Relaxed point defects in CsDyCdS3 (Cmcm)

Each is one defect in a periodic cell, named by the atoms that it adds and removes. Nearby atoms may have rearranged, and its site needn't be the most stable one. Unless it was free, the lattice is the bulk crystal's, which may come from another functional.

One S vacancy (Cd8Cs8Dy8S23, charge +2), relaxed in r2SCAN+rVV10:
47
Lattice="6.1581 7.6703 0 4.1054 0 10.6903 10.2635 -7.6703 0" pbc="T T T"
Dy 4.022 -0.081 0.028
Dy 12.336 -0.004 0.02
Dy 8.28 -0.047 0.069
S 6.145 1.713 0.335
S 8.229 -5.872 0.429
S 2.058 1.769 0.416
S 10.262 1.786 0.544
Cs 10.322 -3.674 2.462
Cs 6.15 -3.665 2.592
Cs 14.347 -3.643 2.607
S 4.072 -0.873 2.647
Cd 6.083 0.692 2.58
Cd 14.454 0.728 2.642
Cs 8.173 3.988 2.602
S 8.177 -0.835 2.727
S 16.445 -0.846 2.674
Cd 2.046 0.725 2.656
Cd 10.28 0.662 2.75
S 12.376 -0.793 2.764
S 6.019 1.889 4.782
S 14.533 1.956 4.835
S 12.323 -5.849 4.877
S 10.253 1.496 5.088
Dy 4.016 -0.034 5.337
Dy 16.503 -0.015 5.344
Dy 7.889 0.199 5.289
Dy 12.649 0.26 5.314
S 6.169 -1.809 5.747
S 14.336 -1.766 5.784
S 8.195 5.818 5.802
Cd 6.088 -0.822 8.013
Cd 14.437 -0.764 8.04
Cd 18.461 -0.729 8.028
S 4.105 0.787 7.995
S 8.082 0.81 7.951
S 16.433 0.831 8.033
S 12.44 0.866 7.996
Cs 10.225 3.671 8.012
Cs 12.375 -4.046 8.103
Cs 6.135 3.664 8.054
Cd 10.273 -0.23 8.209
Cs 14.393 3.658 8.231
S 10.29 -1.817 10.094
S 18.46 -1.821 10.246
S 12.29 5.779 10.228
S 14.394 -1.835 10.255
Dy 10.262 7.626 10.676

One S vacancy (Cd8Cs8Dy8S23, charge -2), relaxed in r2SCAN+rVV10:
47
Lattice="6.1581 7.6703 0 4.1054 0 10.6903 10.2635 -7.6703 0" pbc="T T T"
Dy 10.303 -7.59 0.03
Dy 8.163 0.034 0.086
Dy 4.104 0.069 0.123
S 1.98 1.867 0.447
S 8.176 -5.823 0.455
S 10.282 1.837 0.462
S 6.196 1.813 0.55
Cs 14.369 -3.765 2.667
Cs 10.313 -3.719 2.672
Cs 6.143 -3.576 2.692
S 12.335 -0.857 2.673
S 8.337 -0.833 2.682
S 16.369 -0.806 2.658
Cd 5.763 0.113 2.68
Cd 2.426 0.325 2.666
Cd 10.318 0.723 2.68
Cd 14.349 0.715 2.666
Cs 8.156 4.002 2.685
S 6.189 1.824 4.804
S 12.237 -5.819 4.885
S 10.288 1.847 4.894
S 14.343 1.838 4.882
Dy 4.105 0.064 5.225
Dy 16.461 0.05 5.277
Dy 8.155 0.061 5.295
Dy 12.312 0.005 5.358
S 6.144 -1.799 5.834
S 10.253 -1.777 5.806
S 14.361 -1.789 5.801
S 8.215 5.865 5.775
Cs 12.32 -4.001 7.954
Cd 6.166 -0.664 8.036
Cd 10.248 -0.668 8.03
Cd 14.362 -0.688 8.019
Cd 18.49 -0.686 7.984
S 4.102 0.849 7.981
S 16.417 0.843 8.017
S 8.215 0.864 8.043
S 12.318 0.857 8.025
Cs 6.169 3.658 8.03
Cs 14.374 3.695 8.021
Cs 10.276 3.679 8.105
S 10.253 -1.808 10.221
S 14.362 -1.791 10.231
S 18.478 -1.78 10.217
S 12.329 5.886 10.258
Dy 16.424 -0.002 10.677

One S vacancy (Cd8Cs8Dy8S23, charge +1, atomic moments summing to 0.4 μB), relaxed in r2SCAN+rVV10:
47
Lattice="6.1581 7.6703 0 4.1054 0 10.6903 10.2635 -7.6703 0" pbc="T T T"
Dy 8.191 -0.011 0
Dy 12.325 -0.005 0.024
S 2.059 1.78 0.427
S 8.217 -5.869 0.461
S 6.154 1.796 0.451
S 10.259 1.789 0.49
Cs 10.29 -3.677 2.479
Cs 6.144 -3.65 2.589
Cs 8.196 4.002 2.627
Cs 14.357 -3.649 2.654
S 4.097 -0.857 2.659
S 8.199 -0.835 2.736
S 16.439 -0.84 2.686
Cd 2.066 0.709 2.656
Cd 6.124 0.689 2.653
Cd 10.257 0.691 2.704
Cd 14.41 0.703 2.67
S 12.329 -0.808 2.766
S 12.328 -5.862 4.884
S 6.08 1.865 4.86
S 14.468 1.914 4.864
S 10.256 1.719 4.963
Dy 4.057 -0.037 5.345
Dy 8.016 0.177 5.339
Dy 16.475 -0.009 5.356
Dy 12.517 0.23 5.354
S 6.19 -1.796 5.779
S 14.325 -1.751 5.798
S 8.197 5.83 5.819
Cd 10.275 -0.763 7.756
Cd 6.148 -0.742 8.022
Cd 14.381 -0.698 8.04
Cd 18.466 -0.729 8.043
S 4.103 0.798 8.014
S 8.209 0.803 7.996
S 12.313 0.831 8.026
S 16.433 0.832 8.04
Cs 10.246 3.652 8.048
Cs 12.366 -4.045 8.111
Cs 6.149 3.654 8.053
Cs 14.356 3.641 8.177
S 10.279 -1.782 10.092
S 14.375 -1.803 10.249
S 12.317 5.836 10.238
S 18.463 -1.832 10.257
Dy 8.225 -0.023 10.66
Dy 10.267 7.638 10.688

One S vacancy (Cd8Cs8Dy8S23, charge -1, atomic moments summing to 0.5 μB), relaxed in r2SCAN+rVV10:
47
Lattice="6.1581 7.6703 0 4.1054 0 10.6903 10.2635 -7.6703 0" pbc="T T T"
Dy 12.314 0.004 0.001
Dy 10.315 -7.612 0.067
Dy 8.165 0.023 0.055
S 8.197 -5.847 0.474
S 2.028 1.843 0.503
S 10.265 1.822 0.473
S 6.161 1.786 0.554
Cs 10.304 -3.711 2.672
Cs 14.386 -3.697 2.677
Cs 6.121 -3.627 2.675
S 12.335 -0.855 2.672
S 8.196 -0.833 2.662
S 16.49 -0.795 2.678
Cd 5.64 0.241 2.671
Cd 2.535 0.404 2.676
Cd 10.262 0.659 2.669
Cd 14.397 0.671 2.675
Cs 8.163 3.961 2.691
S 12.287 -5.831 4.849
S 6.158 1.788 4.785
S 10.266 1.822 4.867
S 14.36 1.818 4.878
Dy 8.159 0.026 5.262
Dy 12.311 0.006 5.343
Dy 16.475 0.047 5.301
Dy 4.097 0.103 5.393
S 6.122 -1.79 5.824
S 10.243 -1.797 5.779
S 14.378 -1.778 5.806
S 8.243 5.878 5.803
Cs 12.316 -3.99 7.967
Cd 6.161 -0.688 8.035
Cd 10.248 -0.677 7.986
Cd 14.364 -0.671 8.021
Cd 18.488 -0.687 8.024
S 16.433 0.849 8.022
S 4.115 0.87 8.039
S 8.199 0.877 7.99
S 12.303 0.854 8.017
Cs 6.164 3.688 8.044
Cs 14.374 3.674 8.01
Cs 10.276 3.676 8.093
S 10.226 -1.783 10.199
S 14.358 -1.796 10.228
S 18.495 -1.781 10.243
S 12.349 5.889 10.262
Dy 8.205 0.108 10.642

One Dy vacancy (Cd8Cs8Dy7S24, charge -3), relaxed in r2SCAN+rVV10:
47
Lattice="6.1581 7.6703 0 4.1054 0 10.6903 10.2635 -7.6703 0" pbc="T T T"
Dy 12.345 0.021 0.002
S 6.22 1.792 0.464
S 10.187 1.808 0.483
S 2.333 1.923 0.452
S 7.886 -5.677 0.554
Cd 1.887 0.58 2.44
Cs 10.274 -3.756 2.452
Cd 14.534 0.563 2.472
Cs 14.365 -3.689 2.641
Cs 8.217 4.016 2.557
S 4.096 -0.865 2.655
S 8.216 -0.884 2.682
S 12.307 -0.871 2.692
Cd 6.146 0.64 2.653
Cd 10.268 0.664 2.677
Cs 6.123 -3.677 2.776
S 16.428 -1.013 2.836
S 12.28 -5.893 4.723
S 14.387 1.745 4.781
S 6.193 1.831 4.816
S 10.265 1.802 4.887
Dy 4.059 0.034 5.347
Dy 12.355 -0.002 5.303
Dy 16.468 -0.034 5.334
Dy 8.172 0.003 5.377
S 10.262 -1.801 5.792
S 14.334 -1.832 5.864
S 6.14 -1.745 5.897
S 8.247 5.892 5.956
S 4.1 1.013 7.845
Cs 14.406 3.677 7.902
Cd 10.26 -0.664 8.002
Cd 14.381 -0.641 8.027
S 8.22 0.871 7.988
S 12.311 0.885 7.998
S 16.431 0.865 8.025
Cs 6.162 3.692 8.038
Cs 12.308 -4.015 8.123
Cd 5.992 -0.564 8.207
Cd 18.641 -0.581 8.24
Cs 10.252 3.756 8.229
S 12.642 5.678 10.125
S 18.194 -1.925 10.226
S 10.34 -1.806 10.197
S 14.307 -1.793 10.215
Dy 8.182 -0.021 10.677
Dy 12.317 0 10.685

One Dy vacancy (Cd8Cs8Dy7S24, charge -2, atomic moments summing to 0.6 μB), loosely relaxed in r2SCAN+rVV10:
47
Lattice="6.1581 7.6703 0 4.1054 0 10.6903 10.2635 -7.6703 0" pbc="T T T"
Dy 12.291 0.038 0.009
S 2.309 1.909 0.431
S 7.925 -5.725 0.525
S 6.206 1.803 0.463
S 10.188 1.826 0.49
Cs 10.267 -3.733 2.513
Cd 1.914 0.586 2.466
Cd 14.51 0.573 2.51
S 4.102 -0.863 2.643
Cs 8.219 4.01 2.614
Cs 14.368 -3.69 2.695
S 8.215 -0.877 2.676
S 12.302 -0.859 2.686
Cd 6.153 0.648 2.657
Cd 10.259 0.679 2.688
Cs 6.131 -3.68 2.778
S 16.428 -0.987 2.817
S 12.285 -5.877 4.723
S 14.386 1.742 4.799
S 6.188 1.818 4.83
S 10.264 1.817 4.894
Dy 4.055 0.031 5.345
Dy 12.337 0.001 5.31
Dy 16.471 -0.031 5.335
Dy 8.19 0 5.37
S 10.264 -1.817 5.785
S 14.339 -1.818 5.85
S 6.141 -1.742 5.881
S 8.242 5.877 5.957
S 4.099 0.987 7.863
Cs 14.396 3.679 7.902
Cd 10.268 -0.678 7.991
Cd 14.374 -0.649 8.023
S 8.224 0.86 7.994
S 12.312 0.877 8.004
S 16.425 0.863 8.036
Cs 6.159 3.691 7.984
Cs 12.309 -4.011 8.066
Cd 6.017 -0.573 8.17
Cd 18.613 -0.586 8.213
Cs 10.26 3.733 8.167
S 18.217 -1.909 10.248
S 10.339 -1.823 10.191
S 14.321 -1.805 10.216
S 12.602 5.725 10.154
Dy 8.235 -0.037 10.67
Dy 12.317 0 10.685

One Cd vacancy (Cd7Cs8Dy8S24, charge -2), relaxed in r2SCAN+rVV10:
47
Lattice="6.1581 7.6703 0 4.1054 0 10.6903 10.2635 -7.6703 0" pbc="T T T"
Dy 6.145 7.652 0.003
Dy 8.32 0.069 0.105
Dy 12.211 0.065 0.132
S 10.272 1.816 0.445
S 8.243 -5.863 0.477
S 2.047 1.807 0.457
S 6.132 1.816 0.484
Cs 6.106 -3.77 2.668
Cs 10.247 -3.591 2.678
Cs 14.366 -3.636 2.676
S 4.073 -0.873 2.672
S 16.465 -0.875 2.67
S 8.233 -0.815 2.665
S 12.293 -0.794 2.677
Cd 6.169 0.605 2.665
Cd 14.369 0.623 2.675
Cd 2.057 0.703 2.671
Cs 8.311 3.828 2.669
S 12.331 -5.863 4.886
S 6.139 1.8 4.861
S 10.263 1.811 4.893
S 14.405 1.816 4.863
Dy 8.326 0.049 5.209
Dy 12.212 0.076 5.242
Dy 4.128 -0.018 5.338
Dy 16.405 0.002 5.36
S 6.164 -1.802 5.788
S 10.264 -1.829 5.83
S 14.369 -1.794 5.808
S 8.21 5.864 5.811
Cs 10.281 3.633 7.939
Cs 12.31 -3.983 8.027
Cd 6.179 -0.7 7.995
Cd 10.276 -0.663 8.022
Cd 14.354 -0.654 8.012
Cd 18.459 -0.69 8.035
S 4.109 0.839 8.016
S 8.202 0.847 8.031
S 12.316 0.851 8.019
S 16.434 0.851 8
Cs 6.166 3.673 8.012
Cs 14.372 3.645 8.083
S 10.272 -1.793 10.232
S 14.381 -1.826 10.201
S 18.47 -1.803 10.235
S 12.313 5.864 10.221
Dy 8.236 -0.004 10.67

One interstitial S atom (Cd8Cs8Dy8S25, charge -2), relaxed in r2SCAN+rVV10:
49
Lattice="6.1581 7.6703 0 4.1054 0 10.6903 10.2635 -7.6703 0" pbc="T T T"
Dy 8.156 0.224 0.007
S 5.635 1.717 0.004
Dy 12.344 -0.203 0.075
Dy 6.207 7.589 0.057
S 10.723 1.728 0.159
S 8.28 -5.969 0.48
S 1.997 1.736 0.463
S 8.11 2.318 1.554
Cs 6.124 -3.708 2.48
Cd 6.254 0.918 2.54
Cd 10.076 0.922 2.532
Cs 4.246 3.954 2.517
S 8.196 -0.975 2.644
Cs 10.264 -3.698 2.651
S 12.291 -0.889 2.704
S 16.481 -0.88 2.743
S 4.191 -0.73 2.71
Cd 14.375 0.598 2.69
Cd 2.087 0.702 2.692
Cs 8.482 4.336 3.658
S 12.326 -5.787 4.874
S 10.303 1.673 4.923
S 14.35 1.787 4.866
S 6.192 1.778 4.955
Dy 8.194 -0.146 5.248
Dy 12.306 -0.088 5.325
Dy 4.143 0.115 5.371
Dy 16.432 0.068 5.411
S 6.036 -1.88 5.725
S 10.283 -1.908 5.834
S 14.432 -1.818 5.828
S 8.225 6.065 6.101
S 8.108 0.666 7.892
Cd 6.068 -0.821 7.968
Cd 10.249 -0.684 8.02
S 12.321 0.833 7.97
S 16.396 0.906 7.994
Cs 10.206 3.601 7.955
Cs 14.347 3.665 8.004
Cs 12.324 -3.985 8.1
Cd 14.386 -0.684 8.056
S 4.193 0.931 8.077
Cs 6.25 3.666 8.124
Cd 18.507 -0.428 8.219
S 10.302 -1.86 10.198
S 14.331 -1.856 10.224
S 18.564 -1.904 10.21
S 12.205 5.706 10.162
Dy 8.142 -0.213 10.647

One interstitial S atom (Cd8Cs8Dy8S25, charge -1, atomic moments summing to 0.7 μB), relaxed in r2SCAN+rVV10:
49
Lattice="6.1581 7.6703 0 4.1054 0 10.6903 10.2635 -7.6703 0" pbc="T T T"
Dy 12.383 -0.152 0.019
Dy 8.216 0.247 0.002
Dy 6.174 7.663 0.021
S 8.177 2.793 0.15
S 8.258 -5.911 0.484
S 1.989 1.815 0.501
S 5.701 1.827 0.54
S 10.749 1.799 0.525
S 8.22 -0.729 2.646
Cs 10.224 -3.685 2.651
Cs 14.36 -3.694 2.724
Cs 6.224 -3.641 2.662
S 4.072 -0.905 2.718
S 12.347 -0.947 2.705
S 16.437 -0.89 2.703
Cd 14.374 0.637 2.684
Cd 2.053 0.669 2.686
Cd 6.094 0.692 2.687
Cd 10.351 0.7 2.68
Cs 8.227 3.997 3.136
S 12.308 -5.884 4.901
S 10.318 1.749 4.927
S 14.369 1.748 4.898
S 6.14 1.768 4.935
Dy 8.225 -0.032 5.34
Dy 12.331 -0.093 5.353
Dy 4.091 -0.025 5.364
Dy 16.424 -0.028 5.372
S 10.236 -1.879 5.807
S 14.404 -1.882 5.838
S 6.152 -1.828 5.802
S 8.215 5.848 5.907
S 12.325 0.757 7.946
Cd 10.253 -0.751 8.021
Cd 14.378 -0.758 8.048
Cd 6.146 -0.64 7.977
S 8.231 0.828 7.999
S 16.427 0.791 8.037
S 4.089 0.878 8.021
Cs 12.278 -4.019 8.107
Cd 18.502 -0.691 8.085
Cs 6.188 3.638 8.102
Cs 10.308 3.617 8.122
Cs 14.346 3.617 8.162
S 18.562 -1.899 10.245
S 12.258 5.932 10.172
S 14.336 -1.794 10.279
S 10.291 -1.749 10.27
Dy 8.142 -0.09 10.683

One interstitial Cs atom (Cd8Cs9Dy8S24, charge +1), relaxed in r2SCAN+rVV10:
49
Lattice="6.1581 7.6703 0 4.1054 0 10.6903 10.2635 -7.6703 0" pbc="T T T"
Dy 10.205 -7.38 0.03
Dy 12.337 -0.165 0.021
Dy 8.196 -0.278 0.086
Dy 4.115 0.207 0.06
S 8.04 -5.814 0.492
S 10.309 1.521 0.595
S 6.258 1.758 0.585
S 2.076 2.055 0.551
Cs 6.047 -3.743 2.644
Cd 14.311 0.587 2.617
Cs 10.224 -3.727 2.701
Cs 14.46 -3.665 2.699
S 12.352 -1.026 2.701
S 4.074 -0.767 2.722
S 16.451 -0.769 2.666
Cd 2.048 0.806 2.697
S 8.144 -0.999 2.753
Cd 10.264 0.416 2.768
Cd 6.188 0.638 2.778
Cs 8.209 4.04 2.978
S 10.283 1.73 4.85
S 14.316 1.738 4.783
S 12.278 -5.802 4.948
S 6.202 1.829 4.949
Dy 16.407 0.005 5.339
Dy 12.361 -0.083 5.36
Dy 8.198 -0.005 5.401
Dy 4.077 0.106 5.374
S 14.406 -1.852 5.821
S 10.287 -1.778 5.78
S 8.203 5.946 5.818
S 6.12 -1.788 5.916
Cs 8.588 -4.039 7.245
Cs 9.971 3.687 7.499
Cd 14.377 -0.773 8.049
Cd 10.23 -0.72 8.04
Cd 18.496 -0.627 8.046
S 12.32 0.738 8.048
S 8.223 0.87 8.04
S 4.092 0.959 8.026
Cs 12.307 -4.008 8.078
Cd 6.122 -0.612 8.092
S 16.386 0.798 8.062
Cs 6.166 3.701 8.08
Cs 12.573 3.461 9.866
S 14.363 -1.969 10.23
S 10.109 -1.846 10.24
S 18.616 -1.775 10.229
S 6.098 -1.331 10.456

One interstitial Dy atom (Cd8Cs8Dy9S24, charge +3), relaxed in r2SCAN+rVV10:
49
Lattice="6.1581 7.6703 0 4.1054 0 10.6903 10.2635 -7.6703 0" pbc="T T T"
Dy 4.075 -0.099 0.046
Dy 16.365 0.019 0.049
Dy 8.208 -0.416 0.13
S 8.221 -5.858 0.431
S 2.093 1.688 0.431
S 6.215 1.771 0.516
S 10.168 1.819 0.514
Cs 6.141 -3.701 2.686
Cs 10.335 -3.681 2.672
S 8.204 -0.908 2.745
S 4.13 -0.823 2.687
S 12.315 -0.776 2.668
S 16.421 -0.825 2.693
Cd 10.216 0.64 2.739
Cd 2.056 0.712 2.707
Cd 14.404 0.734 2.658
Cs 14.345 -3.631 2.763
Cd 6.184 0.66 2.795
Cs 8.188 4.09 3.105
S 14.373 1.874 4.844
S 12.327 -5.806 4.896
S 10.25 1.834 4.887
S 6.184 1.833 4.953
Dy 12.357 0.068 5.281
Dy 8.214 0.019 5.434
Dy 4.084 0.069 5.392
Dy 16.411 0.08 5.363
S 6.15 -1.802 5.792
S 10.359 -1.701 5.832
S 8.158 5.962 5.839
S 14.336 -1.701 5.871
Cs 8.504 -3.873 7.528
Cs 9.931 3.773 7.565
Cs 12.413 -4.009 7.975
Cd 6.138 -0.757 8.017
Cd 10.316 -0.596 8.041
Cd 14.376 -0.579 8.057
Cd 18.443 -0.632 8.057
S 4.14 0.797 8.08
S 8.184 0.789 8.108
S 16.418 0.921 8.083
Cs 6.104 3.666 8.106
S 12.321 1.064 8.215
Dy 12.297 2.973 10.111
S 10.23 -1.894 10.176
S 14.431 -1.824 10.22
S 18.479 -1.829 10.241
S 12.328 5.64 10.22
Dy 16.522 -0.038 10.685

One interstitial Dy atom (Cd8Cs8Dy9S24, charge +2, atomic moments summing to 0.6 μB), loosely relaxed in r2SCAN+rVV10:
49
Lattice="6.1581 7.6703 0 4.1054 0 10.6903 10.2635 -7.6703 0" pbc="T T T"
Dy 8.206 -0.344 0.043
Dy 4.101 -0.055 0.04
Dy 12.383 -0.049 0.006
Dy 16.379 0.031 0.055
S 8.211 -5.868 0.441
S 2.085 1.732 0.454
S 6.193 1.753 0.482
S 10.219 1.783 0.479
Cs 6.136 -3.694 2.666
Cs 10.314 -3.669 2.674
S 8.197 -0.888 2.712
S 4.13 -0.817 2.698
S 12.314 -0.787 2.693
S 16.425 -0.824 2.704
Cd 10.218 0.643 2.714
Cd 2.06 0.712 2.71
Cd 14.39 0.713 2.663
Cs 14.356 -3.635 2.759
Cd 6.186 0.682 2.768
Cs 8.198 4.07 3.157
S 14.376 1.872 4.835
S 12.331 -5.804 4.901
S 10.245 1.827 4.872
S 6.181 1.828 4.953
Dy 12.346 0.089 5.34
Dy 8.214 -0.006 5.405
Dy 4.094 0.063 5.386
Dy 16.41 0.078 5.374
S 6.144 -1.81 5.771
S 10.353 -1.709 5.806
S 8.161 5.97 5.842
S 14.345 -1.7 5.861
Cs 8.503 -3.904 7.509
Cs 9.943 3.719 7.549
Cs 12.4 -4.017 7.983
Cd 6.143 -0.812 8.023
Cd 10.336 -0.633 8.043
Cd 14.34 -0.601 8.07
Cd 18.452 -0.636 8.064
S 4.155 0.787 8.075
S 8.179 0.755 8.081
S 16.413 0.894 8.078
Cs 6.122 3.659 8.1
S 12.311 1.048 8.215
S 10.208 -1.9 10.201
S 14.432 -1.855 10.233
S 18.491 -1.826 10.247
Dy 12.314 3.114 10.176
S 12.311 5.758 10.306

One interstitial Cd atom (Cd9Cs8Dy8S24, charge +2), loosely relaxed in r2SCAN+rVV10:
49
Lattice="6.1581 7.6703 0 4.1054 0 10.6903 10.2635 -7.6703 0" pbc="T T T"
Dy 16.37 0.032 0.036
Cd 10.277 4.572 0.372
S 8.256 -5.809 0.467
S 2.024 1.814 0.498
S 6.151 1.871 0.528
S 10.271 2.061 0.484
S 4.108 -1.045 2.543
Cs 10.329 -3.642 2.622
S 8.267 -0.746 2.632
S 12.283 -0.743 2.641
Cs 14.294 -3.654 2.727
S 16.42 -0.893 2.659
Cd 2.082 0.575 2.667
Cd 6.095 0.596 2.682
Cd 14.408 0.674 2.655
Cd 10.286 0.837 2.698
Cs 6.41 -3.706 3.03
Cs 8.002 3.917 3.09
S 12.355 -5.95 4.856
S 6.086 1.712 4.897
S 14.417 1.729 4.879
S 10.277 1.823 4.957
Dy 8.22 0.004 5.314
Dy 12.323 -0.044 5.336
Dy 4.081 -0.078 5.394
Dy 16.448 -0.061 5.351
S 6.182 -1.835 5.816
S 10.252 -1.833 5.76
S 14.362 -1.83 5.833
S 8.205 5.791 5.882
Cs 14.379 3.601 7.632
Cs 12.368 -4.035 7.962
Cd 6.21 -0.721 8.009
Cd 10.236 -0.73 7.963
Cd 14.372 -0.677 8.024
S 4.139 0.758 8.037
S 8.219 0.849 8.005
S 12.274 0.821 8.029
S 16.436 0.859 8.013
Cs 6.119 3.658 8.041
Cd 18.458 -0.711 8.052
Cs 10.255 3.674 8.055
S 10.263 -1.808 10.23
S 12.352 5.823 10.242
S 18.455 -1.783 10.284
S 14.357 -1.625 10.307
Dy 16.503 0.046 10.668
Dy 12.299 0.108 10.688
Dy 8.205 0.233 10.654

One interstitial Cd atom (Cd9Cs8Dy8S24, charge +1, atomic moments summing to 0.6 μB), relaxed in r2SCAN+rVV10:
49
Lattice="6.1581 7.6703 0 4.1054 0 10.6903 10.2635 -7.6703 0" pbc="T T T"
Dy 16.394 0.024 0.019
Dy 4.113 0.15 0.001
S 10.268 1.772 0.376
S 8.207 -5.859 0.455
S 2.039 1.824 0.472
S 6.186 1.83 0.488
Cd 10.251 4.437 0.472
Cs 10.291 -3.66 2.611
Cs 14.335 -3.655 2.699
S 4.111 -0.858 2.66
S 16.431 -0.857 2.666
S 8.244 -0.782 2.663
S 12.292 -0.811 2.656
Cd 2.059 0.678 2.68
Cd 6.147 0.69 2.695
Cd 14.382 0.666 2.651
Cd 10.281 0.78 2.671
Cs 6.361 -3.666 3.051
Cs 8.04 3.973 3.103
S 12.31 -5.875 4.887
S 14.403 1.749 4.87
S 6.131 1.784 4.925
S 10.288 1.813 4.918
Dy 8.217 0.021 5.336
Dy 12.331 -0.044 5.336
Dy 4.084 0.003 5.362
Dy 16.442 -0.035 5.354
S 6.162 -1.785 5.833
S 10.25 -1.812 5.767
S 14.374 -1.834 5.808
S 8.224 5.848 5.871
Cs 14.383 3.628 7.646
Cs 12.331 -4.018 8.002
Cd 10.257 -0.688 7.971
Cd 14.37 -0.707 8.016
Cd 6.174 -0.649 8.018
S 4.108 0.841 8.038
S 12.315 0.828 8.01
S 16.421 0.834 8.019
S 8.228 0.868 8.023
Cs 6.143 3.671 8.041
Cd 18.478 -0.685 8.056
Cs 10.276 3.678 8.066
S 10.247 -1.82 10.19
S 14.358 -1.8 10.239
S 12.331 5.858 10.215
S 18.493 -1.822 10.256
Dy 12.312 -0.009 10.678
Dy 16.459 -0.037 10.672

S in place of one Cs atom (Cd8Cs7Dy8S25, charge +1), relaxed in r2SCAN+rVV10:
48
Lattice="6.1581 7.6703 0 4.1054 0 10.6903 10.2635 -7.6703 0" pbc="T T T"
S 8.216 -5.913 0.32
S 2.011 1.796 0.376
S 10.31 1.846 0.364
S 6.157 1.877 0.396
Cs 6.43 -3.589 2.481
Cs 14.134 -3.635 2.48
Cd 14.407 0.707 2.536
Cs 8.271 4.044 2.543
S 16.406 -0.882 2.611
S 8.246 -0.696 2.649
Cd 1.953 0.761 2.603
Cd 6.18 0.818 2.62
Cd 10.307 0.817 2.606
S 4.075 -0.7 2.663
S 12.326 -0.743 2.654
S 11.898 -5.743 4.848
S 10.148 -4.595 4.795
S 14.608 1.833 4.811
S 10.349 1.895 4.849
S 6.08 1.839 4.883
Dy 16.387 -0.356 5.32
Dy 4.345 -0.207 5.324
Dy 12.173 -0.076 5.324
Dy 8.242 0.164 5.28
S 14.251 -1.868 5.75
S 8.29 5.837 5.708
S 6.308 -1.846 5.769
S 10.214 -1.685 5.803
Cd 18.483 -0.723 7.948
S 16.402 0.746 7.885
S 4.126 0.786 7.894
S 12.342 0.884 7.93
Cd 6.239 -0.693 7.993
Cd 14.313 -0.74 7.987
Cd 10.261 -0.599 8.033
S 8.212 0.919 7.984
Cs 10.305 3.683 8.03
Cs 12.291 -4.015 8.113
Cs 6.119 3.661 8.075
Cs 14.435 3.675 8.085
S 14.333 -1.79 10.212
S 18.477 -1.835 10.152
S 10.265 -1.742 10.215
S 12.36 5.867 10.188
Dy 4.108 -0.023 10.596
Dy 16.405 -0.033 10.619
Dy 8.213 0.072 10.657
Dy 12.341 0.053 10.67

S in place of one Cs atom (Cd8Cs7Dy8S25, charge +3), loosely relaxed in r2SCAN+rVV10:
48
Lattice="6.1581 7.6703 0 4.1054 0 10.6903 10.2635 -7.6703 0" pbc="T T T"
Dy 10.34 -7.574 0.021
Dy 4.082 -0.11 0.053
S 8.224 -5.736 0.322
S 2.157 1.819 0.444
S 6.23 1.661 0.468
S 10.109 1.739 0.503
S 9.227 -3.26 2.268
S 8.415 -1.373 2.613
Cs 11.908 3.934 2.645
Cs 14.058 -3.526 2.678
S 4.044 -0.853 2.718
S 16.395 -0.638 2.729
S 12.495 -0.463 2.727
Cd 10.219 0.64 2.685
Cd 5.982 0.761 2.68
Cd 2.059 0.87 2.709
Cd 14.542 1.063 2.663
Cs 7.995 4.012 2.709
S 8.951 -4.356 3.91
S 6.253 1.645 4.905
S 10.136 1.613 4.935
S 12.407 -5.924 5.008
Dy 12.053 -0.281 5.394
Dy 16.721 -0.196 5.402
Dy 4.167 -0.101 5.393
Dy 8.148 -0.192 5.527
S 14.4 -1.598 5.677
S 6.132 -1.99 5.858
S 10.193 -2.016 5.896
S 8.292 5.717 5.922
Cs 12.414 -4.026 7.953
Cd 14.428 -0.722 7.976
S 12.28 0.73 7.956
S 4.182 0.795 8.028
S 16.449 0.851 7.96
Cd 6.11 -0.875 8.083
Cd 10.227 -0.843 8.097
Cd 18.531 -0.694 8.092
S 8.18 0.681 8.061
Cs 6.211 3.628 8.118
Cs 10.218 3.555 8.104
Cs 14.328 3.602 8.248
S 14.461 -1.805 10.207
S 10.273 -1.921 10.308
S 12.256 5.813 10.34
S 18.484 -1.664 10.352
Dy 12.331 -0.131 10.559
Dy 16.415 0.095 10.674

S in place of one Cs atom (Cd8Cs7Dy8S25, charge -1), loosely relaxed in r2SCAN+rVV10:
48
Lattice="6.1581 7.6703 0 4.1054 0 10.6903 10.2635 -7.6703 0" pbc="T T T"
S 8.243 -5.863 0.167
S 2.089 1.799 0.381
S 6.2 1.831 0.41
S 10.303 1.833 0.448
Cd 14.501 0.85 2.429
Cs 6.332 -3.644 2.604
Cs 14.176 -3.598 2.603
S 4.13 -0.824 2.609
S 8.273 -0.829 2.627
S 16.438 -0.812 2.599
Cd 6.203 0.709 2.621
Cd 2.042 0.764 2.634
S 12.449 -0.62 2.652
Cd 10.283 0.743 2.652
Cs 8.197 4.042 2.681
S 9.174 -5.129 4.058
S 6.196 1.787 4.846
S 12.507 -5.844 4.861
S 10.24 1.798 4.882
Dy 12.221 -0.107 5.321
Dy 4.13 -0.043 5.279
Dy 8.22 -0.037 5.292
Dy 16.394 0.259 5.264
S 14.043 1.946 5.598
S 14.416 -1.715 5.701
S 8.143 5.937 5.717
S 6.19 -1.85 5.757
S 10.243 -1.859 5.829
Cs 12.392 -3.985 7.887
Cd 14.418 -0.664 7.939
Cd 18.494 -0.685 7.949
S 4.164 0.809 7.938
Cs 10.308 3.667 7.909
Cd 6.206 -0.721 7.96
Cd 10.28 -0.678 8.008
S 8.229 0.847 7.978
S 12.332 0.847 7.99
S 16.471 0.882 7.97
Cs 6.178 3.68 7.954
Cs 14.467 3.775 8.361
S 10.323 -1.768 10.23
S 14.419 -1.777 10.151
S 18.509 -1.827 10.152
S 12.352 5.863 10.19
Dy 4.15 0.004 10.606
Dy 16.468 0.014 10.606
Dy 8.236 0.04 10.664
Dy 12.381 0.005 10.665
